Relaxed structures from a DFT study of N on O's site next to N on O's site in HfO2 (P21/c); on the O site with 3 Hf at a mean 2.08 Å and the O site with 3 Hf at a mean 2.08 Å

They can include metastable forms, forms that only their symmetry keeps from distorting, and reference structures, such as a clean host or a free molecule. Many lattices were held, and may come from another functional. Learned potentials proposed many of the starting structures, and made any amorphous part.

A supercell with the defect (48 Hf, 2 N and 94 O atoms, charge +1, net moment 1 μB), relaxed in HSE06:
144
Lattice="-4.2489 10.3633 -5.2169 4.2489 10.3633 5.2169 11.0918 -5.1816 -5.2374" pbc="T T T"
Hf 7.6 5.274 -8.937
O 6.133 6.498 -7.937
O 6.628 3.849 -7.695
O 6.645 9.045 -7.738
N 8.753 6.439 -7.487
O 8.481 11.268 -7.061
O 8.488 0.904 -7.049
O 3.356 6.06 -7.036
Hf 5.073 10.155 -6.755
Hf 5.047 4.969 -6.729
Hf 7.294 2.377 -6.295
Hf 2.187 7.568 -6.31
Hf 7.288 7.599 -6.329
O 9.042 -1.718 -6.024
O 3.884 3.475 -5.989
O 8.959 3.582 -6.013
O -1.212 8.644 -6.016
O 3.906 8.651 -6.019
O 8.97 8.744 -5.978
O 10.846 1.26 -5.355
O 10.873 6.429 -5.361
O 10.981 -3.932 -5.342
O 5.737 1.257 -5.329
O 0.633 6.446 -5.339
O 5.745 6.446 -5.338
O 0.61 11.639 -5.308
O 5.729 11.614 -5.344
O 10.844 11.606 -5.342
O 6.195 3.924 -5.096
O 1.102 9.114 -5.106
O 6.224 9.093 -5.121
O 8.127 6.769 -4.594
O 8.042 12.043 -4.453
O 8.063 1.71 -4.45
O 2.945 6.886 -4.422
O 2.946 12.08 -4.431
Hf 9.76 2.828 -4.154
Hf 9.768 7.984 -4.17
Hf 9.717 13.131 -4.154
Hf 9.768 -2.367 -4.139
Hf 4.64 2.799 -4.121
Hf -0.473 7.982 -4.147
Hf 4.654 7.975 -4.138
Hf 4.658 13.173 -4.137
Hf -0.369 13.217 -4.037
Hf 6.869 0.22 -3.7
Hf 11.998 0.233 -3.711
Hf 1.764 5.408 -3.7
Hf 6.872 5.39 -3.706
Hf 11.983 5.399 -3.718
Hf 1.798 10.576 -3.699
Hf 6.869 10.562 -3.694
Hf 11.978 10.574 -3.711
Hf 6.874 15.763 -3.708
N -2.168 12.08 -3.523
O 8.583 -0.883 -3.419
O 3.439 4.264 -3.351
O 8.56 4.275 -3.383
O -1.681 9.444 -3.416
O 8.557 9.425 -3.38
O 3.493 9.477 -3.41
O 3.48 14.669 -3.406
O 8.582 14.654 -3.405
O 5.3 1.331 -2.713
O 10.414 1.347 -2.744
O 0.201 6.517 -2.729
O 5.296 6.49 -2.721
O 10.429 6.517 -2.745
O 0.309 11.705 -2.713
O 5.316 11.687 -2.729
O 10.414 11.697 -2.731
O 5.313 16.884 -2.735
O 5.783 -1.325 -2.498
O 5.771 3.846 -2.488
O 0.658 3.853 -2.511
O 10.891 3.86 -2.519
O 0.662 9.04 -2.498
O 5.794 9.011 -2.504
O 10.902 9.033 -2.506
O 0.688 14.223 -2.478
O 5.791 14.205 -2.501
O 7.65 6.113 -1.87
O 7.619 0.886 -1.828
O 2.489 6.024 -1.788
O 12.748 6.069 -1.837
O 2.548 11.23 -1.802
O 7.63 11.25 -1.829
O 2.52 16.425 -1.819
O 2.465 0.88 -1.714
Hf -0.863 10.149 -1.57
Hf 4.211 -0.202 -1.506
Hf 4.2 4.941 -1.499
Hf -0.915 4.99 -1.526
Hf 9.331 4.972 -1.537
Hf 4.236 10.142 -1.523
Hf 9.329 10.136 -1.53
Hf 4.234 15.334 -1.534
Hf -0.908 15.351 -1.512
Hf 1.266 2.443 -1.171
Hf 6.443 2.381 -1.084
Hf 11.529 2.376 -1.111
Hf 1.333 7.558 -1.08
Hf 6.442 7.555 -1.088
Hf 11.56 7.556 -1.101
Hf 1.355 12.724 -1.075
Hf 6.438 12.73 -1.083
Hf 1.329 17.908 -1.086
O 8.147 3.487 -0.792
O 13.233 3.474 -0.812
O 3.052 8.636 -0.807
O 8.141 8.672 -0.772
O 3.051 13.836 -0.802
O 2.999 3.385 -0.682
O 4.875 6.443 -0.115
O 10 6.447 -0.126
O 4.881 11.619 -0.114
O 0.267 3.91 0.114
O 10.465 3.925 0.103
O 5.373 3.951 0.108
O 0.237 9.099 0.106
O 5.358 9.112 0.121
O 10.474 9.106 0.107
O 0.237 14.271 0.121
O 5.356 14.296 0.112
O 0.186 19.407 0.092
O 2.065 6.916 0.795
O 7.201 6.896 0.783
O 12.331 6.875 0.77
O 2.082 12.074 0.797
O 7.178 12.069 0.816
O 2.072 17.239 0.782
Hf 3.791 7.986 1.078
Hf 8.902 8.005 1.085
Hf 3.778 13.178 1.061
Hf 6.032 5.42 1.526
Hf 6.003 10.571 1.539
O 2.651 4.371 1.81
O 2.61 9.488 1.813
O 7.715 9.501 1.836
O 2.604 14.674 1.817
O 4.458 6.53 2.499
O 4.437 11.715 2.484
O 4.916 9.039 2.725
Hf 3.34 10.127 3.678
